Relaxed structures from a DFT study of SiH2Cl adsorbed on Si-terminated CoSi2(111) precovered with 4.0 (Cp) per nm²

They can include metastable forms and reference structures, such as a clean host or a free molecule. Learned potentials proposed many of the starting structures, and made any amorphous part.

A slab (C30ClCo48H32Si97), relaxed in rev-vdW-DF2 with the first 72 atoms held:
208
Lattice="13.1029 0 0 -6.5515 11.3475 0 0 0 30" pbc="T T F"
Si 4.368 0 6
Si 10.919 0 6
Si 1.092 1.891 6
Si 7.643 1.891 6
Si -2.184 3.783 6
Si 4.368 3.783 6
Si 1.092 5.674 6
Si 7.643 5.674 6
Si -2.184 7.565 6
Si 4.368 7.565 6
Si -5.46 9.456 6
Si 1.092 9.456 6
Co 2.184 0 6.772
Co 8.735 0 6.772
Co -1.092 1.891 6.772
Co 5.46 1.891 6.772
Co 2.184 3.783 6.772
Co 8.735 3.783 6.772
Co -1.092 5.674 6.772
Co 5.459 5.674 6.772
Co -4.368 7.565 6.772
Co 2.184 7.565 6.772
Co -1.092 9.456 6.772
Co 5.459 9.456 6.772
Si 0 0 7.544
Si 6.551 0 7.544
Si 3.276 1.891 7.544
Si 9.827 1.891 7.544
Si 0 3.783 7.544
Si 6.551 3.783 7.544
Si -3.276 5.674 7.544
Si 3.276 5.674 7.544
Si 0 7.565 7.544
Si 6.551 7.565 7.544
Si -3.276 9.456 7.544
Si 3.276 9.456 7.544
Si 2.184 0 9.088
Si 8.735 0 9.088
Si -1.092 1.891 9.088
Si 5.46 1.891 9.088
Si 2.184 3.783 9.088
Si 8.735 3.783 9.088
Si -1.092 5.674 9.088
Si 5.459 5.674 9.088
Si -4.368 7.565 9.088
Si 2.184 7.565 9.088
Si -1.092 9.456 9.088
Si 5.459 9.456 9.088
Co 0 0 9.861
Co 6.551 0 9.861
Co 3.276 1.891 9.861
Co 9.827 1.891 9.861
Co 0 3.783 9.861
Co 6.551 3.783 9.861
Co -3.276 5.674 9.861
Co 3.276 5.674 9.861
Co 0 7.565 9.861
Co 6.551 7.565 9.861
Co -3.276 9.456 9.861
Co 3.276 9.456 9.861
Si 4.368 0 10.633
Si 10.919 0 10.633
Si 1.092 1.891 10.633
Si 7.643 1.891 10.633
Si -2.184 3.783 10.633
Si 4.368 3.783 10.633
Si 1.092 5.674 10.633
Si 7.643 5.674 10.633
Si -2.184 7.565 10.633
Si 4.368 7.565 10.633
Si -5.46 9.456 10.633
Si 1.092 9.456 10.633
Si 6.512 7.554 12.122
Si 13.038 0.022 12.163
Si 3.314 1.894 12.178
Si 9.88 1.901 12.2
Si -0.078 3.795 12.174
Si 6.484 3.762 12.172
Si -3.235 5.631 12.171
Si 3.285 5.677 12.169
Si -0.059 7.576 12.178
Si -3.222 9.464 12.161
Si 3.313 9.464 12.182
Si -0.039 11.325 12.169
Co 7.608 9.475 12.848
Co 1.066 1.901 12.879
Co 7.619 1.884 12.9
Co 7.606 5.642 12.904
Co 1.045 5.702 12.919
Co 1.09 9.436 12.922
Co 4.395 7.554 12.957
Co -2.201 7.533 13.114
Co -2.198 11.336 13.079
Co 10.924 0.013 13.159
Co -2.18 3.803 13.219
Co 4.353 3.803 13.164
Si 8.659 7.573 13.332
Si 2.128 0.003 13.546
Si 2.105 3.795 13.489
Si 8.682 3.765 13.586
Si 2.194 7.572 13.649
Si 2.137 11.343 13.558
Si 5.508 1.871 13.735
Si -1 1.902 13.832
Si 5.53 5.675 13.809
Si 5.526 9.448 13.757
Si -1.035 9.457 13.767
Si -1.033 5.687 13.868
Si -5.232 9.393 15.141
Si 1.398 1.84 15.191
Si 7.928 1.903 15.242
Si 7.815 5.614 15.227
Si 1.213 5.682 15.198
Si 4.599 7.574 15.189
Si 1.307 9.453 15.248
Si 4.659 0.022 15.431
Co -3.971 7.485 15.407
Si -1.775 7.598 15.43
Si 4.816 3.748 15.45
Si -1.761 3.76 15.531
Si 4.841 11.293 15.46
Co 2.55 3.798 15.656
Co 9.135 0.004 15.753
Co 9.096 3.786 15.809
Co -4.109 11.278 15.772
Co 5.815 1.857 16.008
Co 2.42 7.522 15.952
Co 5.807 9.237 16.125
Co -0.841 9.532 16.135
Co -0.613 1.855 16.216
Si 3.481 5.653 16.331
Co 5.762 5.736 16.313
Co -0.794 5.772 16.408
Si 3.515 9.496 16.632
Si 7.055 0.03 16.743
Si 3.514 1.899 16.669
Si 10.119 1.851 16.71
Si 0.554 3.769 16.683
Si -3.152 5.755 16.73
Si 7.206 7.557 16.71
Si -3.144 9.335 16.651
Si 7.003 3.753 16.888
Si 0.39 7.71 16.867
Si -6.176 11.159 16.857
H -1.241 6.152 17.855
C 3.258 7.034 17.916
C 4.452 6.031 18.028
C 5.402 8.282 18.009
C 5.688 6.781 18.105
C -0.682 9.758 18.143
C -0.55 1.607 18.243
C 3.882 8.426 18.176
C 8.299 7.62 18.282
H 1.958 1.653 18.37
C 11.048 1.651 18.482
Si -0.353 4.83 18.486
C 9.206 6.362 18.472
C -3.837 8.813 18.456
C 3.013 1.913 18.573
H 2.454 6.754 18.603
C 0.077 8.517 18.625
H -1.682 9.814 18.576
C 0.129 10.969 18.61
C -0.04 0.247 18.739
H 8.354 1.632 18.681
H 4.337 5.153 18.672
H -0.006 2.417 18.752
H 5.885 2.694 18.752
H 8.632 5.5 18.847
H 5.963 8.849 18.755
H -4.372 9.707 18.817
C 6.814 3.288 18.851
H 6.373 6.426 18.875
H 6.075 0.449 19.006
H 10.719 2.568 18.996
H 2.606 4.095 19.027
H -0.589 7.793 19.113
C 10.776 0.413 19.238
C 7.997 2.488 19.247
H -1.515 4.222 19.191
H 7.674 7.662 19.195
H 3.595 8.813 19.165
H -2.781 11.213 19.216
H 0.878 0.269 19.347
C 3.078 3.173 19.35
C 5.337 11.016 19.421
C 3.666 0.919 19.459
C -2.942 6.888 19.491
C -2.922 8.237 19.5
H 9.797 0.151 19.624
C 1.095 9.051 19.56
C 1.093 10.402 19.576
C 6.698 4.292 19.943
H 5.37 10.119 20.039
H 5.861 4.968 20.076
Cl 0.695 5.669 20.106
H -2.369 6.253 20.17
H 1.695 8.421 20.217
H -2.335 8.839 20.196
H 1.649 11.014 20.285
C 8.54 3.005 20.386
C 3.707 2.94 20.535
C 4.089 1.541 20.596
C 7.717 4.113 20.83
H 9.428 2.639 20.902
H 3.887 3.671 21.323
H 4.626 1.074 21.422
H 7.88 4.69 21.74

A slab (C30ClCo48H32Si97), relaxed in rev-vdW-DF2 with the first 72 atoms held:
208
Lattice="13.1029 0 0 -6.5515 11.3475 0 0 0 30" pbc="T T F"
Si 4.368 0 6
Si 10.919 0 6
Si 1.092 1.891 6
Si 7.643 1.891 6
Si -2.184 3.783 6
Si 4.368 3.783 6
Si 1.092 5.674 6
Si 7.643 5.674 6
Si -2.184 7.565 6
Si 4.368 7.565 6
Si -5.46 9.456 6
Si 1.092 9.456 6
Co 2.184 0 6.772
Co 8.735 0 6.772
Co -1.092 1.891 6.772
Co 5.46 1.891 6.772
Co 2.184 3.783 6.772
Co 8.735 3.783 6.772
Co -1.092 5.674 6.772
Co 5.459 5.674 6.772
Co -4.368 7.565 6.772
Co 2.184 7.565 6.772
Co -1.092 9.456 6.772
Co 5.459 9.456 6.772
Si 0 0 7.544
Si 6.551 0 7.544
Si 3.276 1.891 7.544
Si 9.827 1.891 7.544
Si 0 3.783 7.544
Si 6.551 3.783 7.544
Si -3.276 5.674 7.544
Si 3.276 5.674 7.544
Si 0 7.565 7.544
Si 6.551 7.565 7.544
Si -3.276 9.456 7.544
Si 3.276 9.456 7.544
Si 2.184 0 9.088
Si 8.735 0 9.088
Si -1.092 1.891 9.088
Si 5.46 1.891 9.088
Si 2.184 3.783 9.088
Si 8.735 3.783 9.088
Si -1.092 5.674 9.088
Si 5.459 5.674 9.088
Si -4.368 7.565 9.088
Si 2.184 7.565 9.088
Si -1.092 9.456 9.088
Si 5.459 9.456 9.088
Co 0 0 9.861
Co 6.551 0 9.861
Co 3.276 1.891 9.861
Co 9.827 1.891 9.861
Co 0 3.783 9.861
Co 6.551 3.783 9.861
Co -3.276 5.674 9.861
Co 3.276 5.674 9.861
Co 0 7.565 9.861
Co 6.551 7.565 9.861
Co -3.276 9.456 9.861
Co 3.276 9.456 9.861
Si 4.368 0 10.633
Si 10.919 0 10.633
Si 1.092 1.891 10.633
Si 7.643 1.891 10.633
Si -2.184 3.783 10.633
Si 4.368 3.783 10.633
Si 1.092 5.674 10.633
Si 7.643 5.674 10.633
Si -2.184 7.565 10.633
Si 4.368 7.565 10.633
Si -5.46 9.456 10.633
Si 1.092 9.456 10.633
Si 6.517 7.554 12.118
Si 13.035 0.025 12.166
Si 3.303 1.891 12.182
Si 9.889 1.9 12.204
Si -0.073 3.797 12.174
Si 6.477 3.763 12.167
Si -3.224 5.632 12.173
Si 3.289 5.674 12.17
Si -0.052 7.578 12.175
Si -3.218 9.467 12.159
Si 3.321 9.466 12.183
Si -0.053 11.322 12.169
Co 7.613 9.476 12.84
Co 1.046 1.905 12.913
Co 7.616 1.882 12.879
Co 7.61 5.642 12.895
Co 1.051 5.7 12.919
Co 1.097 9.44 12.919
Co 4.402 7.554 12.957
Co -2.194 7.539 13.115
Co -2.205 11.336 13.111
Co 10.937 0.02 13.193
Co 4.349 3.794 13.162
Co -2.16 3.799 13.254
Si 8.666 7.572 13.326
Si 2.116 0.007 13.538
Si 8.688 0.001 13.543
Si 2.102 3.796 13.504
Si 8.681 3.762 13.552
Si 2.201 7.571 13.64
Si 5.515 1.871 13.735
Si 5.533 5.667 13.801
Si 5.541 9.442 13.753
Si -1.024 9.457 13.774
Si -0.998 1.9 13.891
Si -1.021 5.703 13.857
Si -5.203 9.38 15.124
Si 1.348 1.812 15.243
Si 7.922 1.905 15.19
Si 7.822 5.622 15.208
Si 1.23 5.682 15.198
Si 4.633 7.568 15.189
Si 1.327 9.443 15.24
Si 4.699 0.017 15.447
Si 4.814 3.737 15.442
Co -3.953 7.48 15.4
Si -1.756 7.602 15.432
Si -1.739 3.823 15.533
Si 4.871 11.247 15.47
Co 9.164 0.003 15.735
Co 2.539 3.773 15.675
Co -4.074 11.262 15.75
Co 9.118 3.796 15.764
Co 2.453 7.516 15.94
Co 5.84 1.862 16.011
Co 5.847 9.236 16.131
Co -0.805 9.523 16.145
Si 3.493 5.636 16.324
Co 5.776 5.722 16.301
Co -0.701 1.843 16.366
Co -0.768 5.788 16.423
Si 10.109 1.882 16.508
Si -3.112 9.329 16.647
Si 3.53 9.482 16.623
Si 7.081 0.031 16.724
Si 3.54 1.879 16.664
Si 0.553 3.779 16.695
Si -3.131 5.755 16.72
Si 7.229 7.545 16.712
Si -6.094 11.143 16.838
Si 7.028 3.755 16.853
Si 0.428 7.71 16.873
H -1.221 6.184 17.861
C 3.298 7.036 17.904
C 4.477 6.016 18.017
C 5.46 8.255 18.004
C 5.725 6.749 18.096
C 3.942 8.42 18.163
C -0.613 9.757 18.156
C -0.243 1.587 18.341
C 8.331 7.608 18.279
H 2.078 1.551 18.407
C 11.393 1.705 18.367
C -3.798 8.799 18.45
Si -0.314 4.87 18.495
C 9.237 6.349 18.466
H 8.484 1.657 18.573
C 3.118 1.866 18.584
H 2.494 6.771 18.596
C 0.146 8.517 18.638
H -1.612 9.813 18.59
C 0.213 10.969 18.598
H 5.99 2.636 18.734
H 10.964 2.657 18.698
H 4.352 5.142 18.666
C 0.117 0.188 18.782
H 0.359 2.394 18.765
C 6.901 3.259 18.813
H 8.662 5.489 18.841
H 6.027 8.8 18.761
H -4.326 9.693 18.817
H 6.407 6.384 18.866
H 6.174 0.446 19.02
C 10.921 0.477 19.027
H 2.645 4.039 19.026
H -0.512 7.801 19.147
C 8.123 2.497 19.162
H -1.458 4.282 19.243
H 7.71 7.649 19.195
H 3.665 8.806 19.157
H -2.623 11.193 19.24
H 9.882 0.274 19.257
C 5.408 11.007 19.321
H 1.02 0.073 19.396
C 3.137 3.13 19.358
C 3.802 0.898 19.474
C -2.908 6.872 19.485
C -2.88 8.221 19.489
C 1.195 9.054 19.534
C 1.217 10.405 19.525
C 6.784 4.245 19.922
H 5.318 10.081 19.884
H 5.927 4.891 20.084
Cl 0.787 5.672 20.1
H -2.341 6.238 20.168
H 1.811 8.426 20.178
H -2.291 8.821 20.185
H 1.825 11.018 20.19
C 8.687 3.021 20.288
C 3.768 2.92 20.547
C 4.193 1.534 20.615
H 9.607 2.683 20.766
C 7.837 4.092 20.774
H 3.922 3.659 21.333
H 4.732 1.083 21.449
H 8.011 4.665 21.685

A slab (C30ClCo48H32Si97), relaxed in rev-vdW-DF2 with the first 72 atoms held:
208
Lattice="13.1029 0 0 -6.5515 11.3475 0 0 0 30" pbc="T T F"
Si 4.368 0 6
Si 10.919 0 6
Si 1.092 1.891 6
Si 7.643 1.891 6
Si -2.184 3.783 6
Si 4.368 3.783 6
Si 1.092 5.674 6
Si 7.643 5.674 6
Si -2.184 7.565 6
Si 4.368 7.565 6
Si -5.46 9.456 6
Si 1.092 9.456 6
Co 2.184 0 6.772
Co 8.735 0 6.772
Co -1.092 1.891 6.772
Co 5.46 1.891 6.772
Co 2.184 3.783 6.772
Co 8.735 3.783 6.772
Co -1.092 5.674 6.772
Co 5.459 5.674 6.772
Co -4.368 7.565 6.772
Co 2.184 7.565 6.772
Co -1.092 9.456 6.772
Co 5.459 9.456 6.772
Si 0 0 7.544
Si 6.551 0 7.544
Si 3.276 1.891 7.544
Si 9.827 1.891 7.544
Si 0 3.783 7.544
Si 6.551 3.783 7.544
Si -3.276 5.674 7.544
Si 3.276 5.674 7.544
Si 0 7.565 7.544
Si 6.551 7.565 7.544
Si -3.276 9.456 7.544
Si 3.276 9.456 7.544
Si 2.184 0 9.088
Si 8.735 0 9.088
Si -1.092 1.891 9.088
Si 5.46 1.891 9.088
Si 2.184 3.783 9.088
Si 8.735 3.783 9.088
Si -1.092 5.674 9.088
Si 5.459 5.674 9.088
Si -4.368 7.565 9.088
Si 2.184 7.565 9.088
Si -1.092 9.456 9.088
Si 5.459 9.456 9.088
Co 0 0 9.861
Co 6.551 0 9.861
Co 3.276 1.891 9.861
Co 9.827 1.891 9.861
Co 0 3.783 9.861
Co 6.551 3.783 9.861
Co -3.276 5.674 9.861
Co 3.276 5.674 9.861
Co 0 7.565 9.861
Co 6.551 7.565 9.861
Co -3.276 9.456 9.861
Co 3.276 9.456 9.861
Si 4.368 0 10.633
Si 10.919 0 10.633
Si 1.092 1.891 10.633
Si 7.643 1.891 10.633
Si -2.184 3.783 10.633
Si 4.368 3.783 10.633
Si 1.092 5.674 10.633
Si 7.643 5.674 10.633
Si -2.184 7.565 10.633
Si 4.368 7.565 10.633
Si -5.46 9.456 10.633
Si 1.092 9.456 10.633
Si 6.516 7.553 12.118
Si 13.035 0.024 12.166
Si 3.302 1.891 12.182
Si 9.888 1.899 12.204
Si -0.074 3.796 12.174
Si 6.476 3.763 12.167
Si -3.224 5.631 12.173
Si 3.289 5.673 12.17
Si -0.052 7.577 12.175
Si -3.219 9.467 12.159
Si 3.321 9.465 12.183
Si -0.053 11.321 12.169
Co 7.612 9.476 12.84
Co 1.046 1.905 12.913
Co 7.616 1.882 12.879
Co 7.61 5.641 12.895
Co 1.05 5.699 12.919
Co 1.097 9.439 12.919
Co 4.402 7.553 12.957
Co -2.194 7.538 13.115
Co -2.206 11.335 13.111
Co 10.937 0.019 13.194
Co 4.348 3.794 13.162
Co -2.161 3.798 13.255
Si 8.666 7.572 13.327
Si 2.116 0.006 13.538
Si 8.688 0.001 13.543
Si 2.101 3.795 13.504
Si 8.68 3.762 13.553
Si 2.201 7.571 13.64
Si 5.514 1.871 13.734
Si 5.533 5.667 13.801
Si 5.54 9.441 13.753
Si -1.024 9.456 13.774
Si -0.998 1.899 13.892
Si -1.022 5.702 13.857
Si -5.204 9.379 15.124
Si 1.348 1.811 15.243
Si 7.922 1.904 15.19
Si 7.821 5.621 15.208
Si 1.23 5.681 15.198
Si 4.633 7.567 15.189
Si 1.327 9.443 15.24
Si 4.698 0.017 15.446
Si 4.813 3.736 15.442
Co -3.954 7.479 15.401
Si -1.757 7.601 15.433
Si -1.739 3.822 15.534
Si 4.87 11.246 15.471
Co 9.164 0.002 15.735
Co 2.539 3.772 15.675
Co -4.075 11.261 15.75
Co 9.118 3.795 15.764
Co 2.453 7.515 15.94
Co 5.839 1.861 16.009
Co 5.847 9.236 16.132
Co -0.806 9.522 16.145
Si 3.493 5.635 16.324
Co 5.775 5.72 16.301
Co -0.701 1.842 16.367
Co -0.768 5.788 16.424
Si 10.109 1.881 16.508
Si -3.113 9.328 16.648
Si 3.529 9.482 16.623
Si 7.081 0.031 16.724
Si 3.54 1.878 16.663
Si 0.552 3.778 16.696
Si -3.131 5.753 16.72
Si 7.228 7.544 16.712
Si -6.094 11.143 16.839
Si 7.027 3.753 16.854
Si 0.428 7.71 16.873
H -1.221 6.185 17.861
C 3.298 7.035 17.904
C 4.477 6.014 18.017
C 5.46 8.255 18.005
C 5.725 6.748 18.096
C 3.941 8.419 18.164
C -0.614 9.756 18.156
C -0.243 1.586 18.343
C 8.331 7.606 18.279
H 2.077 1.55 18.403
C 11.393 1.704 18.369
Si -0.315 4.87 18.495
C 9.236 6.347 18.466
C -3.798 8.798 18.451
H 8.483 1.657 18.574
C 3.118 1.865 18.583
H 2.493 6.77 18.596
C 0.146 8.516 18.638
H -1.613 9.813 18.591
C 0.212 10.968 18.598
H 5.989 2.636 18.735
H 10.964 2.656 18.698
H 4.352 5.141 18.666
C 0.117 0.187 18.783
H 0.359 2.394 18.767
C 6.9 3.259 18.815
H 8.661 5.487 18.841
H 6.027 8.799 18.762
H -4.327 9.691 18.819
H 6.406 6.383 18.866
H 6.173 0.445 19.02
C 10.921 0.476 19.027
H 2.645 4.037 19.027
H -0.512 7.8 19.147
C 8.123 2.496 19.164
H -1.459 4.282 19.243
H 7.709 7.647 19.196
H 3.665 8.804 19.157
H -2.627 11.189 19.238
H 9.881 0.273 19.258
C 5.407 11.006 19.321
H 1.019 0.071 19.397
C 3.136 3.127 19.359
C 3.8 0.894 19.473
C -2.909 6.87 19.485
C -2.881 8.219 19.49
C 1.195 9.054 19.535
C 1.216 10.404 19.526
C 6.784 4.245 19.924
H 5.316 10.08 19.884
H 5.928 4.891 20.087
Cl 0.787 5.671 20.1
H -2.342 6.235 20.169
H 1.81 8.425 20.179
H -2.291 8.819 20.186
H 1.824 11.017 20.191
C 8.687 3.02 20.289
C 3.766 2.916 20.548
C 4.19 1.529 20.615
H 9.608 2.683 20.767
C 7.838 4.091 20.776
H 3.92 3.653 21.335
H 4.726 1.076 21.449
H 8.013 4.665 21.686

A slab (C30ClCo48H32Si97), relaxed in rev-vdW-DF2 with the first 72 atoms held:
208
Lattice="13.1029 0 0 -6.5515 11.3475 0 0 0 30" pbc="T T F"
Si 4.368 0 6
Si 10.919 0 6
Si 1.092 1.891 6
Si 7.643 1.891 6
Si -2.184 3.783 6
Si 4.368 3.783 6
Si 1.092 5.674 6
Si 7.643 5.674 6
Si -2.184 7.565 6
Si 4.368 7.565 6
Si -5.46 9.456 6
Si 1.092 9.456 6
Co 2.184 0 6.772
Co 8.735 0 6.772
Co -1.092 1.891 6.772
Co 5.46 1.891 6.772
Co 2.184 3.783 6.772
Co 8.735 3.783 6.772
Co -1.092 5.674 6.772
Co 5.459 5.674 6.772
Co -4.368 7.565 6.772
Co 2.184 7.565 6.772
Co -1.092 9.456 6.772
Co 5.459 9.456 6.772
Si 0 0 7.544
Si 6.551 0 7.544
Si 3.276 1.891 7.544
Si 9.827 1.891 7.544
Si 0 3.783 7.544
Si 6.551 3.783 7.544
Si -3.276 5.674 7.544
Si 3.276 5.674 7.544
Si 0 7.565 7.544
Si 6.551 7.565 7.544
Si -3.276 9.456 7.544
Si 3.276 9.456 7.544
Si 2.184 0 9.088
Si 8.735 0 9.088
Si -1.092 1.891 9.088
Si 5.46 1.891 9.088
Si 2.184 3.783 9.088
Si 8.735 3.783 9.088
Si -1.092 5.674 9.088
Si 5.459 5.674 9.088
Si -4.368 7.565 9.088
Si 2.184 7.565 9.088
Si -1.092 9.456 9.088
Si 5.459 9.456 9.088
Co 0 0 9.861
Co 6.551 0 9.861
Co 3.276 1.891 9.861
Co 9.827 1.891 9.861
Co 0 3.783 9.861
Co 6.551 3.783 9.861
Co -3.276 5.674 9.861
Co 3.276 5.674 9.861
Co 0 7.565 9.861
Co 6.551 7.565 9.861
Co -3.276 9.456 9.861
Co 3.276 9.456 9.861
Si 4.368 0 10.633
Si 10.919 0 10.633
Si 1.092 1.891 10.633
Si 7.643 1.891 10.633
Si -2.184 3.783 10.633
Si 4.368 3.783 10.633
Si 1.092 5.674 10.633
Si 7.643 5.674 10.633
Si -2.184 7.565 10.633
Si 4.368 7.565 10.633
Si -5.46 9.456 10.633
Si 1.092 9.456 10.633
Si 6.516 7.554 12.117
Si 13.034 0.024 12.168
Si 3.304 1.892 12.182
Si 9.89 1.897 12.204
Si -0.073 3.798 12.177
Si 6.477 3.764 12.163
Si -3.224 5.633 12.173
Si 3.288 5.674 12.17
Si -0.051 7.577 12.174
Si -3.217 9.467 12.159
Si 3.322 9.463 12.185
Si -0.054 11.319 12.169
Co 7.614 9.476 12.841
Co 1.048 1.907 12.906
Co 7.614 1.881 12.874
Co 7.606 5.644 12.896
Co 1.052 5.7 12.921
Co 1.097 9.438 12.921
Co 4.404 7.552 12.963
Co -2.193 7.54 13.114
Co -2.205 11.335 13.118
Co 10.937 0.018 13.197
Co 4.35 3.795 13.153
Co -2.159 3.798 13.261
Si 8.667 7.572 13.326
Si 2.117 0.009 13.534
Si 8.688 0 13.539
Si 2.105 3.795 13.512
Si 8.68 3.764 13.538
Si 2.202 7.571 13.644
Si 5.513 1.875 13.726
Si 5.53 5.661 13.806
Si 5.543 9.439 13.754
Si -1.023 9.458 13.778
Si -0.994 1.896 13.894
Si -1.02 5.707 13.857
Si -5.194 9.378 15.125
Si 1.339 1.812 15.23
Si 7.928 1.908 15.177
Si 7.814 5.621 15.208
Si 1.231 5.683 15.203
Si 4.639 7.56 15.197
Si 1.328 9.441 15.242
Si 4.708 0.03 15.449
Si 4.795 3.724 15.44
Co -3.957 7.475 15.402
Si -1.757 7.612 15.432
Si -1.727 3.83 15.537
Si 4.874 11.234 15.476
Co 2.525 3.768 15.693
Co 9.13 3.803 15.741
Co -4.063 11.268 15.746
Co 2.612 11.345 15.734
Co 2.458 7.514 15.948
Co 5.849 1.87 15.997
Co 5.854 9.233 16.131
Co -0.801 9.534 16.152
Co -0.705 1.825 16.349
Si 3.49 5.63 16.335
Co 5.775 5.7 16.319
Si 10.112 1.885 16.444
Co -0.769 5.801 16.427
Si -3.108 9.327 16.646
Si 3.532 9.481 16.625
Si 7.087 0.049 16.722
Si 3.487 1.862 16.68
Si 0.532 3.782 16.696
Si -3.129 5.753 16.719
Si 7.224 7.538 16.719
Si 7.059 3.746 16.849
Si -6.069 11.143 16.81
Si 0.43 7.718 16.876
H -1.213 6.215 17.858
C 3.301 7.056 17.91
C 4.463 6.016 18.028
C 5.48 8.242 18.009
C 5.726 6.73 18.11
C 3.966 8.43 18.167
C -0.605 9.793 18.163
C -0.057 1.527 18.328
C 8.335 7.602 18.28
C -3.785 8.789 18.445
C 11.619 1.72 18.468
Si -0.323 4.885 18.497
C 9.234 6.34 18.467
C 3.651 2.064 18.645
H 0.679 2.285 18.598
H 4.675 2.483 18.582
H 2.494 6.803 18.602
C 0.152 8.549 18.637
H -1.606 9.852 18.594
C 0.236 11.003 18.598
H 8.958 1.964 18.688
H 6.391 2.41 18.742
H 11.189 2.693 18.695
H 4.318 5.163 18.699
C 0.256 0.121 18.756
C 7.106 3.246 18.82
H 8.657 5.48 18.837
H 6.052 8.785 18.761
H -4.3 9.687 18.818
H 6.396 6.358 18.89
H 2.604 4.05 19.032
H 6.216 0.473 19.061
C 11.104 0.527 19.13
C 8.428 2.732 19.243
H 7.717 7.647 19.199
H -0.5 7.838 19.161
H 3.705 8.824 19.162
H -1.476 4.349 19.265
H -5.351 11.321 19.287
H -2.389 11.289 19.319
H 10.07 0.388 19.425
C 2.822 3.049 19.388
C 5.559 10.993 19.359
C 3.652 0.873 19.536
C -2.908 6.859 19.485
C -2.867 8.208 19.48
C 1.229 9.08 19.504
C 1.268 10.43 19.487
C 6.724 4.172 19.924
H 5.45 10.068 19.919
H 5.752 4.646 20.028
Cl 0.79 5.709 20.087
H 1.86 8.447 20.128
H 1.916 11.04 20.116
H -2.347 6.224 20.172
H -2.272 8.806 20.172
C 8.803 3.327 20.41
C 2.411 2.501 20.566
C 2.925 1.147 20.655
C 7.734 4.213 20.839
H 9.732 3.152 20.953
H 1.795 2.994 21.317
H 2.751 0.464 21.487
H 7.737 4.796 21.76
